Relaxed structures: LaAsP

Films of LaAsP were cut with (001), (010) or (110) faces. Each has the bulk's composition, and bare surfaces. Indices refer to the conventional cell of the ordered crystal (P21/c). The in-plane lattice was held at the bulk's, and all atoms relaxed.

The (001) surface of LaAsP (P21/c), 10.1 Å film, relaxed in r2SCAN:
12
Lattice="4.1718 0 0 0 6.8589 0 0 0 21.5182" pbc="T T F"
P 2.901 5.937 6.684
La 0.826 1.066 7.026
As 0.266 4.36 7.508
As 2.966 2.596 8.704
La 2.392 5.568 9.666
P 0.103 1.049 9.915
P 0.348 4.479 11.603
La 2.231 2.138 11.852
As 1.657 6.026 12.814
As 0.185 0.931 14.01
La 3.797 4.495 14.493
P 1.722 2.508 14.834

The (001) surface of LaAsP (P21/c), 10.1 Å film, relaxed in PBEsol:
12
Lattice="4.0862 0 0 0 6.6964 0 0 0 21.5182" pbc="T T F"
P 2.768 5.766 6.676
La 0.756 1.048 7.045
As 0.279 4.259 7.522
As 2.851 2.53 8.751
La 2.314 5.47 9.661
P 0.133 1.016 9.95
P 0.309 4.364 11.568
La 2.214 2.122 11.858
As 1.677 5.878 12.767
As 0.163 0.911 13.996
La 3.772 4.396 14.473
P 1.761 2.418 14.842

The (010) surface of LaAsP (P21/c), 13.4 Å film, relaxed in r2SCAN:
24
Lattice="4.1718 -0.0268 0 -1.1559 10.1693 0 0 0 24.6935" pbc="T T F"
P 3.279 3.465 6.499
As 2.132 9.22 6.676
La 2.255 6.236 6.885
La 1.076 1.515 7.552
P 0.094 8.558 7.699
As 0.239 4.499 8.232
As 2.853 5.56 9.88
P 2.721 1.689 10.004
La 2.189 8.762 10.015
La 0.717 3.576 11.207
P 0.072 6.859 11.236
As 1.33 0.484 11.478
As 1.686 9.659 13.215
P 2.943 3.283 13.458
La 2.299 6.567 13.486
La 0.827 1.38 14.678
P 0.295 8.453 14.69
As 0.163 4.583 14.813
As 2.777 5.643 16.461
P 2.922 1.585 16.995
La 1.94 8.627 17.142
La 0.761 3.907 17.809
As 0.884 0.922 18.017
P -0.263 6.677 18.195

The (010) surface of LaAsP (P21/c), 13.4 Å film, relaxed in PBEsol:
24
Lattice="4.0862 0 0 -1.0675 10.0717 0 0 0 24.6935" pbc="T T F"
P 3.14 3.418 6.67
As 2.115 9.166 6.785
La 2.228 6.202 6.964
La 0.975 1.48 7.736
P 0.126 8.41 7.8
As 0.271 4.457 8.335
As 2.77 5.57 9.94
La 2.192 8.72 10.041
P 2.719 1.754 10.058
P 0.137 6.852 11.249
La 0.724 3.594 11.278
As 1.271 0.526 11.495
As 1.748 9.546 13.198
P 2.881 3.219 13.444
La 2.295 6.477 13.415
P 0.3 8.318 14.635
La 0.827 1.351 14.652
As 0.248 4.501 14.754
As 2.748 5.615 16.359
P 2.893 1.661 16.894
La 2.044 8.592 16.958
La 0.791 3.87 17.73
As 0.904 0.905 17.908
P -0.121 6.653 18.024

The (110) surface of LaAsP (P21/c), 10.1 Å film, relaxed in r2SCAN:
36
Lattice="10.5814 0.0117 0 -1.1721 7.942 0 0 0 22.5861" pbc="T T F"
As 4.068 3.773 6.603
P 8.159 4.604 6.6
La 3.963 0.904 6.689
La 9.071 2.026 7.139
P 3.639 5.827 7.404
As 1.174 0.816 7.608
As 6.432 1.371 8.158
As 9.605 4.995 8.301
La 1.932 3.788 8.791
La 6.448 4.498 8.962
P 6.556 7.605 9
P 2.668 1.034 9.349
P 9.332 3.139 9.863
La 3.75 7.094 10.013
La 9.222 7.91 10.225
P 4.072 4.078 10.971
As 0.948 6.064 11.013
As 5.335 2.134 11.173
As 6.438 7.697 11.413
As 0.243 3.755 11.573
P 7.7 5.753 11.615
La 2.55 1.921 12.361
La 8.023 2.737 12.573
P 2.441 6.692 12.723
P 10.276 0.855 13.237
P 5.217 2.226 13.586
La 5.325 5.333 13.624
La -0.74 6.031 13.795
As 2.168 4.836 14.285
As 6.512 0.518 14.428
As 1.189 1.062 14.978
P 8.134 4.004 15.182
La 2.702 7.805 15.447
La 8.982 0.985 15.897
P 3.614 5.227 15.986
As 7.705 6.058 15.983

The (110) surface of LaAsP (P21/c), 10.1 Å film, relaxed in PBEsol:
36
Lattice="10.5144 0 0 -1.1732 7.7565 0 0 0 22.5861" pbc="T T F"
La 3.879 0.736 6.748
As 4.064 3.55 6.694
P 8.091 4.555 6.683
La 8.932 1.99 7.27
P 3.71 5.644 7.447
As 1.093 0.785 7.672
As 6.222 1.461 8.367
As 9.53 4.99 8.401
La 1.875 3.691 8.816
La 6.424 4.501 9.041
P 6.48 7.529 9.068
P 2.649 0.966 9.368
P 9.215 3.115 9.906
La 3.709 6.868 10.017
La 10.269 0.073 10.317
P 4.015 3.953 10.932
As 5.371 2.052 11.042
As 0.903 5.958 10.968
As 6.317 7.535 11.544
As 0.27 3.629 11.618
P 7.672 5.634 11.654
La 2.592 1.758 12.269
La 7.978 2.719 12.569
P 2.473 6.473 12.68
P 10.212 0.864 13.218
P 5.207 2.059 13.518
La 5.264 5.086 13.545
La -0.702 5.896 13.77
As 6.639 0.37 14.219
As 2.158 4.597 14.185
As 1.254 1.046 14.915
P 7.977 3.943 15.139
La 2.756 7.597 15.317
La 8.982 1.094 15.838
P 3.596 5.032 15.903
As 7.623 6.038 15.892
